Relaxed surfaces of Ba2HfO4 (I4/mmm)

Miller indices refer to the conventional cell with roughly a = 4.2 Å, c = 13.3 Å. A slab's termination, or an adsorbate's site, needn't be the most stable one. Unless it was free, the lattice is the bulk crystal's, which may come from another functional.

A (001) slab (4 Ba, 2 Hf and 8 O atoms), relaxed in r2SCAN:
14
Lattice="4.1662 0 0 0 4.1662 0 0 0 26.7497" pbc="T T F"
O 0 0 7.928
Ba 2.083 2.083 8.025
Hf 0 0 9.984
O 2.083 0 9.989
O 0 2.083 9.989
Ba 2.083 2.083 12.005
O 0 0 12.112
O 2.083 2.083 14.637
Ba 0 0 14.745
O 2.083 0 16.761
O 0 2.083 16.761
Hf 2.083 2.083 16.765
Ba 0 0 18.725
O 2.083 2.083 18.822

A (001) slab (6 Ba, 3 Hf and 12 O atoms), relaxed in r2SCAN with the first 7 atoms held:
21
Lattice="4.1662 0 0 0 4.1662 0 0 0 33.4909" pbc="T T F"
O 2.083 2.083 14.641
Ba 0 0 14.755
O 2.083 0 16.745
O 0 2.083 16.745
Hf 2.083 2.083 16.745
Ba 0 0 18.736
O 2.083 2.083 18.85
O 0 0 7.928
Ba 2.083 2.083 8.023
Hf 0 0 9.985
O 2.083 0 9.988
O 0 2.083 9.988
Ba 2.083 2.083 12.004
O 0 0 12.112
O 0 0 21.379
Ba 2.083 2.083 21.487
Hf 0 0 23.506
O 2.083 0 23.502
O 0 2.083 23.502
Ba 2.083 2.083 25.468
O 0 0 25.563
